Relaxed structures from a DFT study of these cases:
- Si2H6 adsorbed on dried amorphous SiO2, with strained, exposed Si and 1.4 free OH per nm²
- the reaction Si2H6 → SiH2(SiH3)* + H* (opening one of the surface's Si-O bonds) on dried amorphous SiO2, with strained, exposed Si and 1.4 free OH per nm²

They can include metastable forms and reference structures, such as a clean host or a free molecule. Learned potentials proposed many of the starting structures, and made any amorphous part.

A slab (H14O58Si31), relaxed in r2SCAN+rVV10 with the first 34 atoms held:
103
Lattice="12.0481 0 0 -0.1842 12.0409 0 0 0 30" pbc="T T F"
H 6.495 8.504 6
H 1.397 2.37 6.221
H 5.891 4.253 6.189
H 11.44 11.547 6.236
O 0.269 11.59 6.618
O 0.771 2.226 6.933
O 8.161 3.645 7.092
H 10.634 4.226 7.212
Si 6.606 3.958 7.436
Si 6.571 8.685 7.449
Si 0.771 0.764 7.654
O 7.192 10.182 7.744
H 2.94 4.14 7.884
Si 9.444 3.98 8.027
O 5.941 2.668 8.148
O 7.549 7.546 8.092
O 5.076 8.57 8.086
O 2.237 0.405 8.21
O 6.488 5.182 8.481
O 9.145 0.083 8.704
O 11.695 0.874 8.784
O 9.067 5.368 8.81
O 3.884 10.753 8.875
O 9.703 2.679 8.951
Si 7.654 6.183 8.968
Si 7.948 10.878 9
Si 3.326 0.06 9.346
Si 10.2 1.178 9.301
Si 4.285 9.267 9.312
O 8.806 9.659 9.647
O 2.968 8.441 9.835
O 6.863 11.426 10.101
O 5.329 9.28 10.562
O 2.308 11.819 10.685
Si 3.112 4.314 9.326
O 3.134 5.905 9.503
Si 5.382 2.484 9.636
O 4.465 1.16 9.662
O 4.465 3.746 10.011
O 1.911 3.596 10.123
O 7.36 6.399 10.548
O 6.695 2.523 10.563
Si 2.863 7.036 10.593
O 10.458 1.156 10.898
O 1.393 6.779 11.234
Si 9.096 9.466 11.251
O 11.81 3.407 11.391
Si 1.365 3.356 11.621
O 10.55 10.074 11.565
O 9.146 3.243 11.666
O 4.077 7.116 11.675
Si 7.101 11.578 11.698
Si 7.746 2.427 11.761
Si 10.579 2.471 11.846
O 8.987 7.945 11.793
O 8.159 0.87 11.931
Si 7.698 6.972 12.022
Si 5.022 8.421 11.957
Si 1.943 0.288 12.125
O 7.974 10.286 12.094
O 1.927 1.928 12.181
O 0.237 11.868 12.423
O 6.422 7.855 12.543
O 1.775 4.61 12.609
Si 1.166 6.13 12.71
O 5.843 11.781 12.714
Si 11.253 10.71 12.875
O 4.222 9.377 12.986
O 7.013 2.872 13.105
O 8.02 5.831 13.131
O 2.713 11.631 13.24
O 11.709 6.027 13.319
O 10.887 2.088 13.361
O 0.128 9.517 13.475
O 1.857 7.273 13.666
O 10.068 11.262 13.864
Si 3.462 10.399 13.993
Si 1.083 8.553 14.354
Si 5.973 11.893 14.366
Si 7.526 2.418 14.575
O 8.807 1.412 14.75
H 0.875 2.803 14.688
Si 8.264 5.47 14.718
O 7.406 11.173 14.719
Si 11.552 2.271 14.843
O 2.333 9.524 14.833
Si 11.367 6.296 14.912
O 4.645 11.102 14.901
Si 8.919 11.827 14.912
O 6.278 1.385 14.982
O 7.996 3.89 15.144
O 9.783 5.992 15.067
O -0.035 7.78 15.304
H 11.652 0.932 15.478
H 7.079 7.207 15.477
O 7.201 6.27 15.639
H 10.719 3.143 15.683
O 0.081 5.248 15.891
H 0.896 5.561 16.289
H 11.074 10.799 17
Si 9.678 11.301 17.057
H 8.812 10.246 17.645
H 9.809 0.462 17.928

A slab (H14O58Si31), relaxed in r2SCAN+rVV10 with the first 34 atoms held:
103
Lattice="12.0481 0 0 -0.1842 12.0409 0 0 0 30" pbc="T T F"
H 6.495 8.504 6
H 1.397 2.37 6.221
H 5.891 4.253 6.189
H 11.44 11.547 6.236
O 0.269 11.59 6.618
O 0.771 2.226 6.933
O 8.161 3.645 7.092
H 10.634 4.226 7.212
Si 6.606 3.958 7.436
Si 6.571 8.685 7.449
Si 0.771 0.764 7.654
O 7.192 10.182 7.744
H 2.94 4.14 7.884
Si 9.444 3.98 8.027
O 5.941 2.668 8.148
O 7.549 7.546 8.092
O 5.076 8.57 8.086
O 2.237 0.405 8.21
O 6.488 5.182 8.481
O 9.145 0.083 8.704
O 11.695 0.874 8.784
O 9.067 5.368 8.81
O 3.884 10.753 8.875
O 9.703 2.679 8.951
Si 7.654 6.183 8.968
Si 7.948 10.878 9
Si 3.326 0.06 9.346
Si 10.2 1.178 9.301
Si 4.285 9.267 9.312
O 8.806 9.659 9.647
O 2.968 8.441 9.835
O 6.863 11.426 10.101
O 5.329 9.28 10.562
O 2.308 11.819 10.685
Si 3.115 4.312 9.325
O 3.126 5.902 9.507
Si 5.385 2.484 9.637
O 4.465 1.161 9.663
O 4.469 3.747 10.011
O 1.916 3.577 10.112
O 7.351 6.402 10.544
O 6.701 2.523 10.559
Si 2.855 7.036 10.595
O 10.46 1.159 10.9
O 1.384 6.776 11.233
Si 9.089 9.463 11.254
O 11.815 3.409 11.39
Si 1.373 3.356 11.613
O 10.541 10.068 11.582
O 9.151 3.239 11.682
O 4.072 7.117 11.674
Si 7.097 11.579 11.699
Si 7.747 2.427 11.763
Si 10.586 2.474 11.847
O 8.977 7.942 11.792
O 8.158 0.869 11.933
Si 7.685 6.972 12.019
Si 5.014 8.422 11.957
Si 1.937 0.281 12.123
O 7.969 10.287 12.095
O 1.916 1.922 12.184
O 0.228 11.864 12.409
O 6.414 7.858 12.543
O 1.794 4.61 12.591
Si 1.171 6.127 12.715
O 5.836 11.787 12.709
Si 11.251 10.706 12.887
O 4.215 9.381 12.984
O 7.006 2.875 13.102
O 7.996 5.822 13.118
O 2.7 11.626 13.244
O 11.722 5.996 13.337
O 10.905 2.107 13.373
O 0.127 9.526 13.499
O 1.858 7.283 13.651
O 10.076 11.278 13.883
Si 3.452 10.394 13.998
Si 1.081 8.542 14.364
Si 5.962 11.898 14.363
Si 7.52 2.423 14.573
H 0.956 2.976 14.552
O 8.804 1.421 14.742
Si 11.795 2.15 14.735
Si 8.239 5.476 14.707
O 7.397 11.176 14.71
O 2.331 9.519 14.841
Si 11.352 6.285 14.923
O 4.637 11.106 14.898
Si 8.904 11.837 14.91
O 6.272 1.389 14.978
O 9.752 6.013 15.05
H 0.132 0.782 15.14
O 7.999 3.892 15.141
O -0.042 7.762 15.295
H 7.011 7.192 15.451
O 7.164 6.262 15.624
H 10.982 2.741 15.833
O 0.074 5.296 15.945
H 11.703 4.455 16.147
Si 9.572 11.305 17.076
H 9.542 9.826 17.219
H 10.942 11.791 17.375
H 8.617 11.906 18.041
